Relaxed surfaces of LiRh2O4 (P21/c)

Miller indices refer to the conventional cell with roughly a = 3.1 Å, b = 10.5 Å, c = 8.9 Å, beta = 90.1°. A slab's termination, or an adsorbate's site, needn't be the most stable one. Unless it was free, the lattice is the bulk crystal's, which may come from another functional.

A (001) slab (8 Li, 32 O and 16 Rh atoms), relaxed in r2SCAN:
56
Lattice="3.0749 0 0 0 10.5097 0 0 0 31.9819" pbc="T T F"
Li 2.49 8.767 7.804
O 0.787 7.114 7.851
O 0.825 10.13 8.229
O 2.327 4.535 8.488
Rh 2.353 0.991 8.572
O 0.81 2.162 8.927
Rh 2.322 6.492 8.923
Rh 0.795 3.952 9.681
O 2.359 8.203 9.955
O 0.785 5.89 10.08
Rh 0.822 9.458 10.233
O 2.363 0.273 10.383
O 2.325 3.494 10.956
Li 2.846 1.74 11.499
Li 0.295 7.002 11.563
O 0.781 8.792 12.141
O 0.757 5.553 12.702
Rh 2.295 4.225 12.896
O 2.309 0.752 13.013
O 0.757 3.055 13.347
Rh 2.312 9.276 13.361
Rh 0.773 1.297 14.229
O 2.312 7.499 14.16
Rh 0.771 6.328 14.569
O 0.777 9.827 14.571
O 2.306 5.005 14.757
O 2.308 1.769 15.475
Li 2.744 3.59 15.879
Li 0.321 8.845 16.103
O 0.756 7.024 16.507
O 0.759 10.26 17.225
Rh 2.293 1.074 17.413
O 2.287 4.572 17.411
O 0.752 2.244 17.821
Rh 2.291 6.552 17.753
Rh 0.753 4.021 18.621
O 2.307 8.31 18.635
O 0.755 6.007 18.968
Rh 0.769 9.48 19.085
O 2.308 0.299 19.28
O 2.283 3.538 19.841
Li 2.77 1.747 20.419
Li 0.218 6.994 20.483
O 0.739 8.749 21.026
O 0.701 5.528 21.599
Rh 2.242 4.203 21.749
O 2.28 0.635 21.902
O 0.705 2.948 22.027
Rh 2.27 9.207 22.301
Rh 0.742 1.237 23.059
O 2.254 7.417 23.055
Rh 0.712 6.246 23.41
O 0.738 9.79 23.494
O 2.239 4.875 23.753
O 2.277 1.859 24.131
Li 0.575 3.513 24.178

A (010) slab (4 Li, 16 O and 8 Rh atoms), relaxed in r2SCAN:
28
Lattice="3.0749 0 0 -0.0207 8.9043 0 0 0 24.022" pbc="T T F"
O 0.687 4.176 7.202
O 2.221 1.764 7.734
Rh 0.683 0.612 8.171
Rh 2.226 3.668 8.262
Li 0.674 6.717 8.328
O 2.197 8.147 8.549
O 2.229 5.531 9.155
O 0.69 3.394 9.608
O 0.682 0.676 10.131
Rh 0.692 5.201 10.473
Rh 2.2 8.364 10.621
Li 0.248 2.301 11.045
O 0.666 7.132 11.134
O 2.228 4.711 11.615
O 2.238 0.259 12.415
O 0.676 2.68 12.895
Li 0.239 6.755 12.983
Rh 2.21 3.912 13.408
Rh 0.702 0.75 13.557
O 0.671 5.129 13.898
O 0.68 7.847 14.421
O 2.239 1.079 14.875
O 2.208 3.695 15.481
Li 0.685 2.266 15.701
Rh 2.215 8.12 15.768
Rh 0.673 5.065 15.859
O 2.21 6.217 16.295
O 0.676 8.629 16.828

A (012) slab (12 Li, 48 O and 24 Rh atoms, net moment 1.1 μB), relaxed in r2SCAN with the first 32 atoms held:
84
Lattice="3.0749 0 0 -0.0207 22.8276 0 0 0 27.8326" pbc="T T F"
Rh 2.305 8.336 11.543
O 2.316 2.165 11.688
Li 2.763 13.794 12.062
O 2.3 21.733 12.34
O 2.305 11.952 12.377
O 0.765 4.666 12.468
O 0.769 9.294 12.464
Rh 2.294 17.232 12.61
Rh 0.764 20.435 12.639
O 2.303 19.19 12.666
Li 2.773 0.657 12.792
O 2.313 7.014 12.989
O 2.295 15.278 13.119
Rh 2.3 3.548 13.193
Rh 0.775 6.129 13.864
O 0.759 17.227 13.938
O 0.762 2.663 14.068
Li 0.302 9.02 14.265
Rh 2.29 12.07 14.418
O 0.751 13.315 14.391
Rh 0.76 15.273 14.447
O 2.305 0.383 14.593
O 2.31 5.011 14.589
O 0.755 10.772 14.717
O 0.749 20.553 14.68
Li 0.291 18.711 14.995
O 0.759 7.512 15.369
Rh 0.77 1.341 15.514
Rh 2.284 21.486 15.643
O 2.295 15.315 15.787
Li 2.763 4.116 16.161
O 2.3 12.056 16.44
O 0.793 3.959 7.347
O 2.357 8.481 8.297
O 0.793 14.47 8.448
Rh 2.33 4.048 8.514
O 2.355 6.007 8.645
Rh 0.821 7.251 8.615
O 2.321 2.129 9.035
Li 0.75 9.746 9.044
O 2.343 17.029 9.139
Rh 2.324 13.391 9.176
Rh 0.801 15.99 9.759
O 0.795 4.038 9.868
O 0.785 12.359 9.898
Li 2.963 18.641 10.22
O 0.765 0.151 10.335
Rh 0.782 2.097 10.335
O 2.306 10.05 10.435
Rh 2.282 21.753 10.39
O 2.345 14.822 10.488
O 0.743 20.385 10.548
O 0.77 7.364 10.595
Li 0.184 5.496 10.884
O 0.763 17.244 11.325
Rh 0.774 11.033 11.4
O 2.298 2.279 16.481
O 0.729 17.845 16.598
O 0.752 22.468 16.601
Rh 2.285 7.531 16.699
Rh 0.77 10.76 16.741
O 2.308 9.504 16.798
Li 2.81 13.821 16.901
O 2.267 5.593 17.192
Rh 2.267 16.689 17.269
O 2.274 20.303 17.287
Rh 0.733 19.248 17.97
Li 2.348 22.63 18.012
O 0.75 7.561 18.069
O 0.733 15.695 18.061
O 0.703 3.607 18.448
Rh 2.234 2.357 18.469
Rh 0.731 5.564 18.539
Li 2.882 9.115 18.669
O 2.305 13.464 18.72
O 0.697 1.13 18.776
O 0.761 10.807 18.822
O 2.26 18.08 18.804
Rh 0.768 14.454 19.603
O 2.267 5.687 19.71
Rh 2.296 11.804 19.733
Li 0.629 17.032 19.729
O 2.306 15.41 20.382
O 0.761 12.738 20.648

A (013) slab (16 Li, 64 O and 32 Rh atoms, net moment 1.5 μB), relaxed in r2SCAN with the first 61 atoms held:
112
Lattice="3.0749 0 0 -0.0207 32.7623 0 0 0 29.0655" pbc="T T F"
O 2.295 25.58 11.622
O 2.303 29.518 11.662
O 2.3 32.082 11.657
O 2.31 15.209 11.796
Rh 0.764 30.756 11.791
Rh 2.305 8.775 12.047
Li 0.302 19.227 11.976
Li 2.773 1.001 12.324
Rh 0.77 11.453 12.254
O 0.765 5.019 12.505
Rh 2.29 22.235 12.509
O 0.755 20.909 12.643
O 0.751 23.473 12.638
O 0.759 27.41 12.679
O 0.759 17.593 12.883
Rh 0.76 25.408 12.939
Rh 2.3 3.819 13.084
O 0.769 9.611 13.08
Li 2.763 14.125 13.244
O 2.313 7.283 13.315
O 2.305 12.258 13.326
O 0.762 2.831 13.842
O 0.749 30.618 13.831
Li 0.291 28.751 13.913
O 2.305 0.503 14.077
Rh 0.775 6.295 14.073
Rh 2.294 17.468 14.218
O 2.295 25.283 14.274
O 2.295 15.466 14.478
O 2.303 19.403 14.519
O 2.3 21.967 14.514
Rh 0.764 20.642 14.648
O 2.31 5.095 14.652
Li 0.302 9.113 14.833
Rh 2.284 31.423 14.903
Rh 0.77 1.339 15.111
Li 2.753 23.649 15.181
Rh 2.29 12.12 15.366
O 0.744 27.667 15.361
O 0.755 10.795 15.5
O 0.751 13.359 15.495
O 0.759 17.296 15.535
O 0.759 7.479 15.739
Rh 0.76 15.294 15.796
Rh 2.279 26.467 15.94
O 0.749 32.259 15.936
Li 2.763 4.011 16.101
O 2.305 2.144 16.183
O 2.293 29.931 16.172
O 0.749 20.504 16.687
O 0.741 25.479 16.698
Li 0.291 18.637 16.769
O 2.285 23.152 16.934
Rh 0.754 28.943 16.93
Rh 2.294 7.354 17.074
O 2.295 15.169 17.131
O 2.295 5.352 17.335
O 2.303 9.289 17.375
O 2.3 11.853 17.37
Rh 0.764 10.528 17.504
O 2.289 27.743 17.509
O 0.808 4.979 7.337
Rh 2.345 4.92 8.506
O 2.336 2.948 8.776
O 2.371 9.349 8.843
O 2.368 6.848 8.881
Rh 0.834 8.088 9.008
Li 2.804 29.363 9.624
Li 0.729 10.53 9.749
O 0.771 15.174 9.705
O 0.769 30.964 9.707
Rh 2.301 32.356 9.726
O 0.783 0.815 9.814
O 0.811 4.734 9.847
Rh 0.798 2.747 10.061
O 0.745 27.764 10.15
Rh 2.306 14.004 10.276
O 2.324 17.601 10.725
O 0.768 12.887 10.855
Li 0.19 6.046 11.037
O 0.772 7.935 10.984
O 2.303 10.603 11.173
Rh 0.775 16.49 11.213
O 2.329 2.635 11.411
Rh 2.291 27.559 11.374
Li 2.288 32.412 17.383
Rh 2.283 21.315 17.785
Li 2.811 13.541 18.046
Rh 0.752 23.972 17.963
Rh 2.271 2.024 18.178
O 0.728 17.546 18.22
O 0.737 0.754 18.291
O 0.737 3.252 18.359
O 0.761 7.226 18.438
Li 0.161 26.409 18.497
Rh 0.756 5.183 18.668
Rh 2.263 16.341 18.772
O 0.748 22.169 18.784
O 2.294 24.786 18.906
O 2.278 19.795 19.008
Li 2.827 8.666 19.226
O 0.73 15.271 19.455
O 0.767 10.303 19.574
Rh 0.736 18.791 19.716
O 2.293 5.182 19.846
O 2.32 12.96 19.808
O 2.266 17.605 20.455
Rh 2.305 11.185 20.603
Rh 0.78 13.83 20.809
Li 0.274 16.29 21.335
O 0.771 11.994 21.623
O 2.314 14.673 21.722

A (001) slab (16 Li, 64 O and 32 Rh atoms), relaxed in r2SCAN:
112
Lattice="6.1497 0 0 0 10.5097 0 0 0 32.3152" pbc="T T F"
Li 0.783 5.036 7.433
Li 0.164 8.614 7.703
O 0.785 6.892 7.842
O 3.894 6.916 7.955
O 0.794 10.203 8.425
O 3.907 10.214 8.457
O 2.287 4.535 8.626
O 5.439 4.502 8.619
Rh 2.355 0.982 8.752
Rh 5.412 1.002 8.77
O 0.813 2.171 9.117
O 3.871 2.167 9.111
Rh 2.345 6.52 9.078
Rh 5.369 6.481 9.083
Rh 0.796 3.957 9.895
Rh 3.863 3.955 9.855
O 2.359 8.235 10.006
O 5.438 8.18 10.091
O 0.788 5.913 10.249
O 3.85 5.898 10.274
Rh 0.825 9.428 10.366
Rh 3.889 9.422 10.356
O 2.36 0.249 10.551
O 5.438 0.237 10.561
O 2.341 3.497 11.133
O 5.381 3.489 11.131
Li 2.829 1.718 11.66
Li 5.896 1.717 11.66
Li 0.238 6.967 11.732
Li 3.356 6.955 11.767
O 3.85 8.75 12.286
O 0.784 8.756 12.282
O 0.757 5.526 12.875
O 3.835 5.524 12.886
Rh 2.299 4.201 13.075
Rh 5.369 4.198 13.074
O 2.309 0.719 13.173
O 5.382 0.719 13.173
O 0.759 3.024 13.508
O 3.832 3.026 13.521
Rh 2.311 9.24 13.51
Rh 5.384 9.239 13.509
O 2.314 7.468 14.328
O 5.388 7.468 14.327
Rh 0.772 1.263 14.386
Rh 3.847 1.262 14.388
Rh 0.773 6.299 14.743
Rh 3.848 6.299 14.749
O 0.774 9.791 14.718
O 3.853 9.789 14.72
O 2.305 4.975 14.94
O 5.385 4.976 14.939
O 2.306 1.736 15.634
O 5.382 1.738 15.631
Li 2.74 3.555 16.058
Li 5.816 3.556 16.058
Li 0.325 8.81 16.257
Li 3.398 8.811 16.257
O 0.758 6.991 16.682
O 3.832 6.993 16.684
O 0.759 10.23 17.375
O 3.829 10.23 17.376
Rh 2.291 1.044 17.572
Rh 5.366 1.044 17.566
O 2.291 4.536 17.597
O 5.361 4.534 17.596
Rh 2.292 6.518 17.929
Rh 5.367 6.517 17.927
O 0.751 2.213 17.988
O 3.826 2.213 17.989
Rh 0.753 3.985 18.805
Rh 3.83 3.984 18.807
O 2.306 8.278 18.807
O 5.382 8.281 18.794
O 0.756 5.973 19.142
O 3.833 5.974 19.143
Rh 0.766 9.456 19.241
Rh 3.845 9.453 19.241
O 2.308 0.271 19.44
O 5.379 0.269 19.429
O 2.28 3.501 20.034
O 5.364 3.495 20.03
Li 5.858 1.7 20.548
Li 2.826 1.712 20.584
Li 0.236 6.972 20.655
Li 3.318 6.972 20.655
O 3.833 8.744 21.184
O 0.723 8.752 21.182
O 0.705 5.504 21.764
O 3.777 5.492 21.754
Rh 2.239 4.173 21.95
O 5.364 0.643 22.041
Rh 5.326 4.168 21.959
O 2.277 0.658 22.066
O 3.776 2.925 22.224
O 0.705 2.98 22.309
Rh 2.269 9.212 22.421
Rh 5.351 9.21 22.46
Rh 3.846 1.226 23.233
Rh 0.719 1.265 23.238
O 2.252 7.426 23.199
O 5.343 7.422 23.204
Rh 3.802 6.256 23.545
Rh 0.709 6.237 23.564
O 0.777 9.79 23.689
O 3.775 9.757 23.697
O 2.271 4.948 23.89
O 5.307 4.959 23.858
O 5.32 1.661 24.361
O 2.279 1.637 24.473
Li 2.901 3.359 24.612
Li 2.281 10.291 24.882
